Relaxed crystal structures

CuAlGeSe4 (I-4), relaxed in r2SCAN+rVV10:
{"group": "I-4", "cell": {"a": 5.552, "c": 10.58}, "sites": [["Cu", "2a", 0, 0, 0], ["Al", "2b", 0, 0, 0.5], ["Ge", "2c", 0, 0.5, 0.25], ["Se", "8g", 0.2578, 0.2425, 0.1306]]}

TlCuWSe4 (I-4), relaxed in r2SCAN+rVV10:
{"group": "I-4", "cell": {"a": 8.16, "c": 5.549}, "sites": [["Cu", "2a", 0, 0, 0], ["W", "2b", 0, 0, 0.5], ["Tl", "2c", 0, 0.5, 0.25], ["Se", "8g", 0.2008, 0.1239, 0.2608]]}

TlCuWS4 (I-4), relaxed in r2SCAN+rVV10:
{"group": "I-4", "cell": {"a": 7.851, "c": 5.408}, "sites": [["Cu", "2a", 0, 0, 0], ["W", "2b", 0, 0, 0.5], ["Tl", "2c", 0, 0.5, 0.25], ["S", "8g", 0.1948, 0.1214, 0.263]]}

PbCuTaS4 (I-4), relaxed in r2SCAN+rVV10:
{"group": "I-4", "cell": {"a": 7.543, "c": 5.661}, "sites": [["Cu", "2a", 0, 0, 0], ["Ta", "2b", 0, 0, 0.5], ["Pb", "2c", 0, 0.5, 0.25], ["S", "8g", 0.1875, 0.1502, 0.2539]]}

CuAlSiSe4 (I-4), relaxed in r2SCAN+rVV10:
{"group": "I-4", "cell": {"a": 5.279, "c": 11.172}, "sites": [["Si", "2a", 0, 0, 0], ["Al", "2b", 0, 0, 0.5], ["Cu", "2c", 0, 0.5, 0.25], ["Se", "8g", 0.2548, 0.2248, 0.1289]]}

CuSiBS4 (I-4), relaxed in r2SCAN+rVV10:
{"group": "I-4", "cell": {"a": 4.682, "c": 10.597}, "sites": [["Si", "2a", 0, 0, 0], ["B", "2b", 0, 0, 0.5], ["Cu", "2c", 0, 0.5, 0.25], ["S", "8g", 0.2813, 0.2562, 0.1156]]}

CuAlHfSe4 (I-4), relaxed in r2SCAN:
{"group": "I-4", "cell": {"a": 5.598, "c": 11.241}, "sites": [["Hf", "2a", 0, 0, 0], ["Al", "2b", 0, 0, 0.5], ["Cu", "2c", 0, 0.5, 0.25], ["Se", "8g", 0.2667, 0.2528, 0.1312]]}

CuAlHfSe4 (I-4), relaxed in r2SCAN+rVV10:
{"group": "I-4", "cell": {"a": 5.566, "c": 11.105}, "sites": [["Hf", "2a", 0, 0, 0], ["Al", "2b", 0, 0, 0.5], ["Cu", "2c", 0, 0.5, 0.25], ["Se", "8g", 0.27, 0.2499, 0.1332]]}
